Relaxed structures from a DFT study of an adatom of Pd on free-standing monolayer 1T-PtSe2

They can include metastable forms and reference structures, such as a clean host or a free molecule. Learned potentials proposed many of the starting structures, and made any amorphous part.

A slab (PdPt25Se50, charge +2, net moment 2 μB), relaxed in r2SCAN+rVV10:
76
Lattice="18.4222 0 0 -9.2111 15.9541 0 0 0 19" pbc="T T F"
Se 7.364 4.252 7.446
Se 11.058 4.253 7.446
Se 9.212 7.452 7.445
Se 5.521 1.049 7.503
Se 9.212 1.039 7.486
Se 12.903 1.049 7.503
Se 1.878 1.084 7.453
Se 16.546 1.085 7.453
Se 0 4.235 7.536
Se 3.668 4.257 7.503
Se 14.754 4.258 7.503
Se -1.827 7.445 7.533
Se 1.828 7.445 7.532
Se 5.505 7.459 7.485
Se 12.918 7.459 7.486
Se -3.676 10.649 7.532
Se 0.001 10.636 7.541
Se 3.678 10.65 7.532
Se 7.359 10.65 7.503
Se 11.064 10.651 7.503
Se -5.543 13.837 7.536
Se -1.849 13.815 7.532
Se 1.851 13.815 7.533
Se 5.545 13.838 7.536
Se 9.212 13.788 7.453
Pt 0.001 0.001 8.686
Pt 3.687 0.032 8.844
Pt 7.368 0.001 8.834
Pt 11.056 0.001 8.834
Pt 14.737 0.033 8.844
Pt 1.871 3.177 8.844
Pt 5.541 3.2 8.797
Pt 9.211 3.19 8.775
Pt 12.881 3.2 8.797
Pt 16.552 3.177 8.843
Pt -3.684 6.381 8.834
Pt 3.685 6.381 8.834
Pt 7.368 6.383 8.774
Pt 11.054 6.383 8.775
Pt -5.528 9.575 8.834
Pt 5.529 9.575 8.834
Pt 9.212 9.557 8.796
Pt 7.396 12.747 8.844
Pt 11.027 12.747 8.844
Pt 0.001 6.368 8.866
Pt -1.841 9.573 8.861
Pt 1.843 9.573 8.861
Pt -3.695 12.771 8.865
Pt 0.001 12.763 8.861
Pt 3.698 12.771 8.866
Se 7.38 2.149 10.127
Se 11.043 2.149 10.127
Se 5.551 5.317 10.126
Se 9.211 5.319 10.091
Se 12.871 5.318 10.127
Se 7.383 8.49 10.126
Se 11.04 8.49 10.126
Se 0 2.103 10.184
Se 3.719 2.148 10.165
Se 14.703 2.148 10.166
Se -1.855 5.303 10.181
Se 1.857 5.302 10.181
Se -3.699 8.502 10.165
Se 0.001 8.5 10.185
Se 3.7 8.501 10.165
Se -5.546 11.698 10.181
Se -1.849 11.705 10.184
Se 1.851 11.705 10.185
Se 5.548 11.698 10.181
Se 9.212 11.66 10.165
Se -7.39 14.904 10.184
Se -3.691 14.91 10.181
Se 0.001 14.908 10.165
Se 3.693 14.911 10.181
Se 7.391 14.904 10.184
Pd -0.002 0.002 11.555

A slab (PdPt25Se50, charge +2), relaxed in r2SCAN+rVV10:
76
Lattice="18.4222 0 0 -9.2111 15.9541 0 0 0 19" pbc="T T F"
Se 7.392 4.261 7.442
Se 9.213 1.042 7.481
Se 12.889 1.042 7.485
Se 16.557 1.05 7.457
Se 1.894 1.088 7.45
Se 5.532 1.058 7.493
Se 0.012 4.206 7.544
Se 14.772 4.234 7.524
Se 3.688 4.253 7.493
Se 11.084 4.258 7.459
Se -1.826 7.425 7.538
Se 1.823 7.422 7.528
Se 5.514 7.448 7.481
Se 9.235 7.46 7.459
Se 12.93 7.459 7.505
Se -0.015 10.621 7.53
Se 3.66 10.621 7.508
Se 7.352 10.631 7.486
Se -3.689 10.651 7.538
Se 11.058 10.666 7.524
Se -1.866 13.812 7.528
Se 1.823 13.804 7.508
Se 5.511 13.811 7.486
Se 9.193 13.804 7.458
Se -5.558 13.852 7.544
Pt 0.025 0.007 8.698
Pt 7.37 0.001 8.827
Pt 5.569 3.209 8.786
Pt 9.232 3.192 8.776
Pt 12.897 3.178 8.808
Pt 3.692 6.373 8.827
Pt 7.385 6.389 8.776
Pt 11.071 6.385 8.793
Pt 14.748 6.36 8.848
Pt 1.83 9.556 8.848
Pt 5.517 9.564 8.82
Pt 9.206 9.569 8.809
Pt 12.888 9.582 8.848
Pt -0.015 12.751 8.848
Pt 3.674 12.75 8.827
Pt 7.362 12.75 8.807
Pt 1.836 15.94 8.82
Pt 5.518 15.944 8.806
Pt 3.707 0.049 8.855
Pt 16.571 3.132 8.851
Pt 1.901 3.177 8.855
Pt 0.004 6.346 8.871
Pt -1.85 9.561 8.857
Pt -3.709 12.775 8.871
Pt 11.003 12.775 8.851
Se 7.398 2.15 10.119
Se 11.053 2.129 10.123
Se 5.566 5.322 10.119
Se 9.225 5.319 10.099
Se 12.884 5.301 10.146
Se 7.376 8.497 10.124
Se 11.038 8.497 10.147
Se 5.53 11.695 10.146
Se 3.688 14.886 10.145
Se 7.419 14.913 10.133
Se 0.075 2.135 10.226
Se 14.72 2.096 10.159
Se 3.762 2.166 10.171
Se -1.843 5.268 10.189
Se 1.871 5.307 10.187
Se -3.703 8.492 10.169
Se -0.007 8.487 10.18
Se 3.691 8.496 10.157
Se -5.565 11.714 10.189
Se -1.86 11.695 10.179
Se 1.839 11.691 10.165
Se 9.181 11.69 10.16
Se -7.321 14.943 10.225
Se -3.675 14.912 10.187
Se -0.002 14.893 10.156
Pd 0.199 0.111 11.558

A slab (PdPt25Se50), relaxed in r2SCAN+rVV10:
76
Lattice="18.4222 0 0 -9.2111 15.9541 0 0 0 19" pbc="T T F"
Se 1.884 1.087 7.461
Se 5.546 1.071 7.517
Se 9.213 1.063 7.528
Se 12.88 1.07 7.517
Se 16.541 1.086 7.462
Se 0.002 4.251 7.52
Se 3.701 4.266 7.517
Se 7.375 4.257 7.524
Se 11.051 4.257 7.523
Se 14.725 4.266 7.515
Se -1.841 7.446 7.528
Se 1.844 7.445 7.529
Se 5.528 7.446 7.529
Se 9.213 7.441 7.524
Se 12.897 7.446 7.528
Se -3.683 10.636 7.53
Se 0.002 10.636 7.529
Se 3.686 10.636 7.529
Se 7.368 10.618 7.518
Se 11.058 10.618 7.518
Se -5.528 13.829 7.522
Se -1.841 13.827 7.529
Se 1.844 13.827 7.529
Se 5.532 13.829 7.522
Se 9.213 13.78 7.463
Pt 0.002 0 8.701
Pt 3.692 0.011 8.832
Pt 14.733 0.011 8.833
Pt 1.857 3.191 8.832
Pt 5.535 3.195 8.844
Pt 12.89 3.195 8.843
Pt 16.569 3.19 8.831
Pt 0.002 6.378 8.849
Pt 9.213 9.565 8.845
Pt 3.689 12.765 8.85
Pt 7.377 12.752 8.833
Pt 11.049 12.753 8.833
Pt 7.373 0.001 8.851
Pt 11.053 0.001 8.851
Pt 9.213 3.192 8.85
Pt -3.685 6.383 8.85
Pt 3.688 6.383 8.851
Pt 7.371 6.381 8.85
Pt 11.054 6.381 8.85
Pt -5.525 9.57 8.852
Pt -1.84 9.572 8.853
Pt 1.844 9.573 8.853
Pt 5.528 9.57 8.852
Pt -3.686 12.765 8.851
Pt 0.002 12.763 8.854
Se 0.002 2.1 10.143
Se -7.39 14.905 10.146
Se 7.395 14.904 10.144
Se 3.688 2.129 10.162
Se 7.372 2.129 10.175
Se 11.054 2.129 10.175
Se 14.738 2.129 10.162
Se -1.841 5.31 10.17
Se 1.844 5.31 10.171
Se 5.53 5.318 10.176
Se 9.213 5.318 10.175
Se 12.896 5.318 10.175
Se -3.681 8.509 10.18
Se 0.002 8.506 10.176
Se 3.685 8.509 10.18
Se 7.371 8.507 10.176
Se 11.054 8.507 10.176
Se -5.532 11.703 10.172
Se -1.843 11.701 10.177
Se 1.846 11.701 10.176
Se 5.535 11.704 10.172
Se 9.213 11.698 10.164
Se -3.689 14.895 10.171
Se 0.002 14.889 10.18
Se 3.692 14.895 10.171
Pd 0.006 -0.001 11.539

A slab (PdPt25Se50), relaxed in r2SCAN+rVV10:
76
Lattice="18.4222 0 0 -9.2111 15.9541 0 0 0 19" pbc="T T F"
Se 1.856 1.073 7.444
Se 12.885 1.072 7.442
Se 16.582 1.062 7.41
Se 0.016 4.261 7.442
Se 3.702 4.264 7.449
Se 11.037 4.264 7.448
Se 14.725 4.261 7.44
Se 7.371 10.619 7.45
Se 5.531 13.812 7.444
Se 9.211 13.812 7.445
Se 5.53 1.065 7.457
Se 9.211 1.065 7.457
Se 7.37 4.254 7.457
Se -1.841 7.447 7.451
Se 1.845 7.447 7.456
Se 5.527 7.446 7.457
Se 9.213 7.447 7.457
Se 12.895 7.447 7.456
Se -3.684 10.636 7.456
Se 0.002 10.636 7.455
Se 3.686 10.635 7.456
Se 11.054 10.635 7.458
Se -5.524 13.827 7.453
Se -1.841 13.828 7.456
Se 1.843 13.827 7.452
Pt -1.84 3.195 8.74
Pt -9.205 15.952 8.744
Pt 5.525 15.952 8.743
Pt 3.687 0.001 8.777
Pt 7.371 0 8.781
Pt 11.054 0.001 8.777
Pt 1.847 3.193 8.782
Pt 5.53 3.193 8.78
Pt 9.21 3.193 8.779
Pt 12.893 3.193 8.779
Pt -3.685 6.382 8.775
Pt 0.003 6.382 8.775
Pt 3.688 6.383 8.779
Pt 7.37 6.382 8.779
Pt 11.052 6.383 8.779
Pt -5.525 9.573 8.781
Pt -1.841 9.572 8.779
Pt 1.843 9.573 8.78
Pt 5.528 9.57 8.779
Pt 9.212 9.571 8.78
Pt -7.368 12.762 8.778
Pt -3.683 12.764 8.78
Pt 0.002 12.764 8.779
Pt 3.687 12.763 8.776
Pt 7.37 12.76 8.784
Se -0.058 2.094 10.102
Se 3.684 2.128 10.105
Se 7.37 2.126 10.107
Se 11.057 2.128 10.103
Se 14.797 2.095 10.099
Se -1.842 5.307 10.089
Se 1.843 5.317 10.103
Se 5.529 5.319 10.105
Se 9.211 5.319 10.105
Se 12.898 5.316 10.102
Se -3.682 8.507 10.104
Se 0 8.508 10.103
Se 3.684 8.51 10.107
Se 7.37 8.508 10.105
Se 11.056 8.509 10.107
Se -5.525 11.701 10.105
Se -1.84 11.7 10.104
Se 1.845 11.702 10.104
Se 5.528 11.701 10.105
Se 9.212 11.701 10.106
Se -7.375 14.896 10.093
Se -3.684 14.89 10.105
Se 0.004 14.89 10.104
Se 3.695 14.896 10.091
Se 7.371 14.959 10.104
Pd 16.57 1.072 11.589

A slab (PdPt25Se50), relaxed in r2SCAN+rVV10:
76
Lattice="18.4222 0 0 -9.2111 15.9541 0 0 0 19" pbc="T T F"
Se 16.534 1.09 7.537
Se 9.194 1.08 7.599
Se 12.868 1.077 7.556
Se 11.012 4.279 7.587
Se 14.712 4.274 7.555
Se -1.831 7.444 7.612
Se 12.873 7.454 7.598
Se -3.68 10.644 7.649
Se 0.012 10.63 7.636
Se -1.846 13.821 7.649
Se 1.851 13.82 7.613
Se 5.494 1.07 7.687
Se 0.03 4.236 7.654
Se 3.667 4.234 7.711
Se 7.332 4.264 7.658
Se 1.852 7.438 7.659
Se 5.518 7.452 7.679
Se 9.185 7.474 7.658
Se 3.697 10.633 7.659
Se 7.379 10.664 7.71
Se 11.033 10.663 7.686
Se 5.559 13.812 7.655
Se 1.856 1.01 7.791
Se -5.52 13.824 7.756
Se 9.266 13.843 7.79
Pt 11.048 0.01 8.911
Pt 14.708 0.025 8.91
Pt 9.198 3.2 8.941
Pt 12.871 3.206 8.884
Pt 16.544 3.206 8.908
Pt 11.04 6.39 8.94
Pt 14.727 6.383 8.91
Pt 7.384 0.003 8.96
Pt 18.298 0.073 8.964
Pt 1.839 3.178 9.047
Pt 5.519 3.19 9.018
Pt -0.002 6.375 8.962
Pt 3.68 6.38 9.004
Pt 7.359 6.388 8.992
Pt -5.521 9.56 8.959
Pt -1.832 9.564 8.954
Pt 1.847 9.571 8.974
Pt 5.527 9.579 9.004
Pt 9.209 9.582 9.017
Pt -3.656 12.748 9.015
Pt 0.014 12.761 8.954
Pt 3.69 12.77 8.963
Pt 7.379 12.775 9.047
Pt -7.331 12.741 9.102
Pt -5.487 15.933 9.103
Se 11.055 2.137 10.231
Se 14.698 2.152 10.218
Se -1.871 5.312 10.247
Se 12.889 5.314 10.23
Se 3.676 14.92 10.249
Se -0.072 2.148 10.317
Se 7.389 2.124 10.297
Se 1.825 5.333 10.327
Se 5.527 5.324 10.333
Se 9.216 5.317 10.284
Se -3.677 8.485 10.262
Se -0.002 8.501 10.285
Se 3.679 8.513 10.316
Se 7.366 8.507 10.333
Se 11.067 8.495 10.296
Se -5.466 11.621 10.348
Se -1.801 11.677 10.299
Se 1.849 11.707 10.285
Se 5.506 11.709 10.328
Se -3.585 14.878 10.349
Se 0.026 14.898 10.263
Se 7.318 14.945 10.318
Se 3.688 2.128 10.387
Se 9.213 11.697 10.386
Se -6.878 14.608 10.722
Pd -8.762 15.727 11.463

A slab (PdPt25Se50, charge +1, net moment 1 μB), relaxed in r2SCAN+rVV10:
76
Lattice="18.4222 0 0 -9.2111 15.9541 0 0 0 19" pbc="T T F"
Se 1.873 1.072 7.449
Se 16.538 1.089 7.447
Se 9.22 13.801 7.45
Se 5.533 1.057 7.481
Se 9.212 1.056 7.479
Se 12.893 1.062 7.487
Se -0.003 4.235 7.517
Se 3.669 4.25 7.501
Se 7.359 4.259 7.464
Se 11.047 4.26 7.459
Se 14.739 4.259 7.488
Se -1.831 7.439 7.507
Se 1.835 7.44 7.511
Se 5.513 7.455 7.489
Se 9.204 7.455 7.464
Se 12.904 7.452 7.479
Se -3.672 10.635 7.498
Se 0.008 10.633 7.51
Se 3.686 10.647 7.511
Se 11.064 10.637 7.481
Se 7.366 10.654 7.5
Se -5.521 13.826 7.488
Se -1.834 13.819 7.497
Se 1.854 13.822 7.507
Se 5.543 13.841 7.516
Pt 18.415 0.007 8.694
Pt 3.695 0.005 8.805
Pt 7.374 -0.001 8.811
Pt 11.052 0.005 8.815
Pt 14.724 0.031 8.829
Pt 1.86 3.168 8.827
Pt 5.532 3.191 8.8
Pt 9.205 3.195 8.788
Pt 12.877 3.203 8.794
Pt 16.547 3.188 8.83
Pt 0 6.369 8.84
Pt 3.683 6.376 8.824
Pt 7.365 6.386 8.794
Pt 11.048 6.387 8.788
Pt 14.734 6.382 8.816
Pt -5.522 9.572 8.812
Pt -1.836 9.569 8.829
Pt 1.847 9.571 8.834
Pt 5.532 9.579 8.824
Pt 9.215 9.571 8.8
Pt -3.679 12.762 8.82
Pt 0.007 12.762 8.829
Pt 3.696 12.771 8.839
Pt 7.398 12.762 8.826
Pt 11.055 12.755 8.805
Se 3.703 2.119 10.143
Se 7.372 2.136 10.122
Se 11.041 2.143 10.123
Se 14.702 2.149 10.15
Se 5.539 5.314 10.133
Se 9.208 5.322 10.111
Se 12.876 5.323 10.123
Se -3.689 8.506 10.143
Se 3.697 8.503 10.148
Se 7.38 8.503 10.133
Se 11.049 8.505 10.123
Se -5.529 11.701 10.139
Se -1.841 11.7 10.15
Se 9.228 11.692 10.143
Se -7.4 14.912 10.125
Se -3.684 14.894 10.139
Se 0.001 14.898 10.143
Se -0.034 2.125 10.168
Se -1.857 5.315 10.16
Se 1.848 5.298 10.16
Se 0.004 8.502 10.157
Se 1.852 11.702 10.157
Se 5.548 11.707 10.159
Se 3.681 14.906 10.159
Se 7.358 14.927 10.165
Pd 18.29 0.083 11.553

A slab (PdPt25Se50, charge +1, net moment 1 μB), relaxed in r2SCAN+rVV10:
76
Lattice="18.4222 0 0 -9.2111 15.9541 0 0 0 19" pbc="T T F"
Se 1.853 1.083 7.45
Se 16.52 1.1 7.448
Se 9.201 13.81 7.45
Se 5.514 1.067 7.482
Se 9.193 1.066 7.48
Se 12.875 1.073 7.489
Se -0.022 4.246 7.517
Se 3.65 4.261 7.502
Se 7.34 4.27 7.466
Se 11.028 4.27 7.46
Se 14.72 4.27 7.489
Se -1.85 7.45 7.508
Se 1.816 7.451 7.512
Se 5.494 7.465 7.49
Se 9.184 7.465 7.466
Se 12.885 7.462 7.48
Se -3.692 10.645 7.498
Se -0.011 10.644 7.511
Se 11.045 10.647 7.482
Se 3.667 10.658 7.512
Se 7.347 10.664 7.502
Se -5.541 13.836 7.489
Se -1.853 13.83 7.498
Se 1.835 13.833 7.508
Se 5.524 13.852 7.517
Pt 18.395 0.017 8.694
Pt 3.675 0.016 8.806
Pt 7.354 0.009 8.813
Pt 11.033 0.016 8.816
Pt 14.706 0.042 8.83
Pt 1.841 3.179 8.827
Pt 5.513 3.202 8.801
Pt 9.186 3.205 8.789
Pt 12.858 3.214 8.796
Pt 16.529 3.199 8.83
Pt -0.019 6.38 8.84
Pt 3.664 6.387 8.825
Pt 7.346 6.396 8.796
Pt 11.03 6.398 8.789
Pt 14.715 6.393 8.816
Pt -1.855 9.58 8.83
Pt 1.828 9.582 8.835
Pt 5.513 9.589 8.825
Pt 9.195 9.581 8.801
Pt 12.881 9.582 8.813
Pt -3.699 12.773 8.82
Pt -0.012 12.773 8.83
Pt 3.677 12.782 8.84
Pt 7.379 12.772 8.827
Pt 11.036 12.765 8.806
Se 3.683 2.13 10.144
Se 7.353 2.146 10.124
Se 11.022 2.154 10.124
Se 5.519 5.325 10.135
Se 9.189 5.332 10.113
Se 12.858 5.333 10.124
Se -3.708 8.517 10.144
Se 3.678 8.514 10.148
Se 7.361 8.514 10.135
Se 11.03 8.515 10.124
Se -5.548 11.711 10.14
Se 9.209 11.702 10.144
Se -7.42 14.921 10.126
Se -3.704 14.905 10.14
Se -0.017 14.909 10.144
Se -0.053 2.132 10.168
Se 14.684 2.16 10.15
Se -1.875 5.326 10.16
Se 1.829 5.309 10.16
Se -0.015 8.512 10.157
Se -1.86 11.711 10.15
Se 1.833 11.712 10.157
Se 5.529 11.718 10.16
Se 3.662 14.917 10.16
Se 7.339 14.936 10.167
Pd 18.274 0.087 11.552

A slab (PdPt25Se50, charge +1, net moment 1 μB), relaxed in HSE06:
76
Lattice="18.4601 0 0 -9.23 15.9869 0 0 0 19" pbc="T T F"
Se 1.884 1.087 7.366
Se 5.536 1.057 7.406
Se 9.227 1.053 7.395
Se 12.917 1.056 7.401
Se 16.585 1.079 7.379
Se -0.006 4.247 7.444
Se 3.683 4.266 7.406
Se 7.387 4.265 7.373
Se 11.084 4.264 7.381
Se 14.79 4.254 7.432
Se -1.841 7.455 7.437
Se 1.83 7.453 7.43
Se 5.526 7.464 7.395
Se 9.236 7.467 7.381
Se 12.933 7.467 7.41
Se -3.694 10.665 7.437
Se -0.011 10.652 7.435
Se 3.677 10.653 7.416
Se 7.373 10.658 7.401
Se 11.079 10.682 7.432
Se -1.86 13.845 7.43
Se 1.835 13.845 7.416
Se 9.227 13.824 7.379
Se -5.555 13.858 7.444
Se 5.53 13.851 7.405
Pt 0.003 0.001 8.614
Pt 3.706 0.028 8.724
Pt 7.384 0.001 8.713
Pt 14.756 0 8.704
Pt 1.878 3.195 8.723
Pt 5.555 3.207 8.688
Pt 9.232 3.198 8.681
Pt 12.913 3.196 8.699
Pt 16.589 3.181 8.742
Pt -0.003 6.384 8.744
Pt 3.693 6.394 8.712
Pt 7.386 6.396 8.681
Pt 11.075 6.394 8.691
Pt 14.765 6.389 8.726
Pt -1.852 9.589 8.739
Pt 1.839 9.587 8.73
Pt 5.531 9.589 8.708
Pt 9.224 9.585 8.699
Pt 12.916 9.592 8.726
Pt -3.703 12.792 8.744
Pt -0.008 12.786 8.73
Pt 3.685 12.785 8.715
Pt 7.378 12.779 8.704
Pt 11.05 12.776 8.742
Pt 1.84 15.983 8.708
Se 0.047 2.091 10.02
Se 7.394 2.146 9.995
Se 11.069 2.138 9.995
Se 14.74 2.12 10.022
Se 3.725 2.151 10.017
Se -1.857 5.315 10.045
Se 1.86 5.323 10.035
Se 5.555 5.33 9.995
Se 9.229 5.328 9.983
Se 12.904 5.323 10.011
Se -3.708 8.517 10.028
Se -0.004 8.519 10.04
Se 3.696 8.52 10.019
Se 7.386 8.517 9.995
Se 11.062 8.514 10.011
Se -5.556 11.72 10.045
Se -1.854 11.723 10.04
Se 1.844 11.723 10.027
Se 5.536 11.721 10.013
Se 9.206 11.706 10.022
Se -3.69 14.936 10.035
Se -0.003 14.928 10.019
Se 3.689 14.921 10.013
Se 7.412 14.937 9.985
Se -7.395 14.982 10.02
Pd 0.426 0.246 11.634

A slab (PdPt25Se50), relaxed in HSE06:
76
Lattice="18.4601 0 0 -9.23 15.9869 0 0 0 19" pbc="T T F"
Se 1.883 1.087 7.455
Se 5.551 1.07 7.506
Se 9.231 1.064 7.515
Se 12.91 1.07 7.507
Se 16.577 1.087 7.455
Se 0 4.259 7.511
Se 3.702 4.272 7.507
Se 7.387 4.265 7.509
Se 11.074 4.265 7.509
Se 14.758 4.272 7.507
Se -1.845 7.46 7.516
Se 1.846 7.46 7.516
Se 5.537 7.462 7.515
Se 9.23 7.458 7.509
Se 12.924 7.462 7.515
Se 7.382 10.646 7.506
Se 11.079 10.645 7.506
Se -3.692 10.659 7.516
Se 0 10.658 7.516
Se 3.693 10.659 7.516
Se 9.231 13.813 7.455
Se -5.542 13.858 7.511
Se -1.846 13.856 7.516
Se 1.847 13.856 7.516
Se 5.542 13.858 7.511
Pt 0 0 8.682
Pt 3.696 0.01 8.801
Pt 7.386 0.001 8.816
Pt 11.075 0.001 8.816
Pt 14.765 0.01 8.801
Pt 1.856 3.195 8.801
Pt 5.544 3.201 8.809
Pt 9.231 3.198 8.813
Pt 12.917 3.201 8.81
Pt 16.604 3.195 8.801
Pt -3.693 6.396 8.817
Pt 0 6.391 8.816
Pt 3.694 6.396 8.816
Pt 7.385 6.395 8.813
Pt 11.076 6.395 8.813
Pt -5.538 9.591 8.816
Pt -1.846 9.592 8.818
Pt 1.846 9.592 8.817
Pt 5.539 9.591 8.816
Pt 9.23 9.586 8.809
Pt -3.695 12.792 8.816
Pt 0 12.79 8.818
Pt 3.696 12.792 8.816
Pt 7.391 12.782 8.801
Pt 11.07 12.782 8.801
Se 0.001 2.097 10.089
Se 3.694 2.133 10.107
Se 7.385 2.134 10.117
Se 11.076 2.134 10.117
Se 14.767 2.133 10.107
Se -1.846 5.321 10.115
Se 1.847 5.322 10.115
Se 5.54 5.329 10.117
Se 9.23 5.329 10.115
Se 12.92 5.329 10.117
Se -3.691 8.527 10.121
Se 0 8.524 10.119
Se 3.692 8.527 10.121
Se 7.385 8.525 10.117
Se 11.075 8.525 10.117
Se -5.544 11.727 10.115
Se -1.848 11.725 10.119
Se 1.848 11.725 10.119
Se 5.545 11.728 10.115
Se 9.23 11.722 10.107
Se -7.413 14.938 10.09
Se -3.698 14.926 10.115
Se 0 14.92 10.121
Se 3.699 14.925 10.116
Se 7.415 14.938 10.089
Pd -9.222 15.984 11.545

A slab (PdPt25Se50), relaxed in HSE06:
76
Lattice="18.4601 0 0 -9.23 15.9869 0 0 0 19" pbc="T T F"
Se 1.86 1.077 7.436
Se 12.909 1.076 7.435
Se 16.614 1.066 7.397
Se 0.016 4.27 7.436
Se 14.752 4.27 7.435
Se -1.846 7.462 7.446
Se -3.693 10.658 7.449
Se 0.001 10.658 7.449
Se 5.541 13.839 7.435
Se 9.228 13.839 7.436
Se -5.537 13.855 7.446
Se -1.846 13.857 7.449
Se 1.845 13.855 7.446
Se 5.541 1.069 7.453
Se 9.228 1.069 7.453
Se 3.702 4.269 7.454
Se 7.384 4.263 7.459
Se 11.066 4.269 7.453
Se 1.85 7.462 7.453
Se 5.538 7.461 7.459
Se 9.23 7.461 7.459
Se 12.919 7.462 7.453
Se 7.384 10.647 7.453
Se 3.693 10.655 7.453
Se 11.075 10.655 7.453
Pt 0.002 -0.001 8.708
Pt 3.693 0.002 8.748
Pt 11.076 0.002 8.747
Pt 14.766 -0.001 8.708
Pt -1.846 3.2 8.708
Pt -3.693 6.395 8.748
Pt 0.002 6.395 8.748
Pt -7.385 12.789 8.748
Pt 3.693 12.789 8.748
Pt 7.384 0 8.754
Pt 1.846 3.198 8.759
Pt 5.539 3.199 8.758
Pt 9.229 3.199 8.757
Pt 12.922 3.197 8.758
Pt 3.694 6.396 8.758
Pt 7.384 6.395 8.759
Pt 11.075 6.396 8.757
Pt -5.538 9.592 8.754
Pt -1.846 9.592 8.751
Pt 1.846 9.593 8.754
Pt 5.538 9.591 8.757
Pt 9.23 9.591 8.757
Pt -3.692 12.79 8.751
Pt 0.001 12.79 8.75
Pt 7.384 12.79 8.759
Se -0.065 2.095 10.045
Se 14.832 2.095 10.045
Se -1.846 5.317 10.037
Se -7.394 14.927 10.037
Se 3.703 14.927 10.037
Se 7.384 14.996 10.045
Se 3.689 2.129 10.057
Se 7.384 2.13 10.06
Se 11.079 2.129 10.056
Se 1.842 5.328 10.057
Se 5.538 5.329 10.062
Se 9.23 5.329 10.062
Se 12.926 5.328 10.056
Se -3.69 8.525 10.054
Se -0.002 8.525 10.054
Se 3.69 8.528 10.06
Se 7.384 8.527 10.062
Se 11.078 8.528 10.06
Se -5.538 11.726 10.054
Se -1.846 11.724 10.053
Se 1.847 11.727 10.054
Se 5.537 11.728 10.057
Se 9.231 11.728 10.057
Se -3.694 14.92 10.054
Se 0.002 14.92 10.054
Pd 16.619 1.067 11.603

A slab (PdPt25Se50, charge -1, net moment 1 μB), relaxed in r2SCAN+rVV10:
76
Lattice="18.4222 0 0 -9.2111 15.9541 0 0 0 19" pbc="T T F"
Se 16.402 1.167 7.53
Se 9.189 1.087 7.72
Se 12.836 1.087 7.655
Se 0.028 4.231 7.738
Se 11.001 4.286 7.712
Se 14.689 4.297 7.655
Se -1.839 7.447 7.723
Se 12.865 7.455 7.72
Se 0.011 10.631 7.742
Se 1.844 13.826 7.722
Se 5.562 13.815 7.738
Se 5.497 1.064 7.814
Se 3.687 4.236 7.808
Se 7.335 4.264 7.784
Se 1.858 7.435 7.755
Se 5.525 7.447 7.791
Se 9.187 7.471 7.784
Se -3.684 10.647 7.784
Se 3.703 10.629 7.755
Se 7.387 10.644 7.808
Se 11.039 10.664 7.814
Se -1.85 13.823 7.784
Se 1.898 1 7.859
Se -5.514 13.821 7.898
Se 9.294 13.811 7.86
Pt 18.296 0.073 8.917
Pt 11.04 0.01 9.028
Pt 14.705 0.03 8.985
Pt 12.868 3.208 8.992
Pt 16.539 3.205 8.985
Pt 14.724 6.39 9.028
Pt 7.384 -0.001 9.094
Pt 1.842 3.166 9.12
Pt 5.517 3.186 9.138
Pt 9.195 3.2 9.069
Pt 0 6.368 9.054
Pt 3.681 6.376 9.107
Pt 7.36 6.388 9.114
Pt 11.039 6.393 9.069
Pt -5.517 9.561 9.094
Pt -1.828 9.562 9.071
Pt 1.851 9.568 9.072
Pt 5.531 9.58 9.108
Pt 9.211 9.585 9.138
Pt 0.017 12.758 9.07
Pt 3.697 12.772 9.054
Pt 7.39 12.777 9.12
Pt -7.323 12.747 9.238
Pt -3.654 12.747 9.155
Pt -5.489 15.925 9.238
Se 11.057 2.132 10.348
Se 14.704 2.148 10.298
Se -1.86 5.307 10.35
Se 12.894 5.314 10.349
Se 3.686 14.913 10.35
Se -0.075 2.105 10.352
Se 7.386 2.12 10.426
Se 1.819 5.319 10.414
Se 5.52 5.324 10.449
Se 9.213 5.318 10.414
Se -3.664 8.49 10.395
Se 0.007 8.493 10.385
Se 3.678 8.514 10.419
Se 7.361 8.513 10.449
Se 11.069 8.5 10.426
Se -1.787 11.669 10.425
Se 1.861 11.703 10.385
Se 5.515 11.72 10.414
Se 0.028 14.885 10.395
Se 7.35 14.966 10.354
Se 3.671 2.131 10.491
Se -5.462 11.629 10.494
Se 9.202 11.712 10.491
Se -3.589 14.872 10.494
Se -6.839 14.586 10.896
Pd -8.813 15.728 11.47
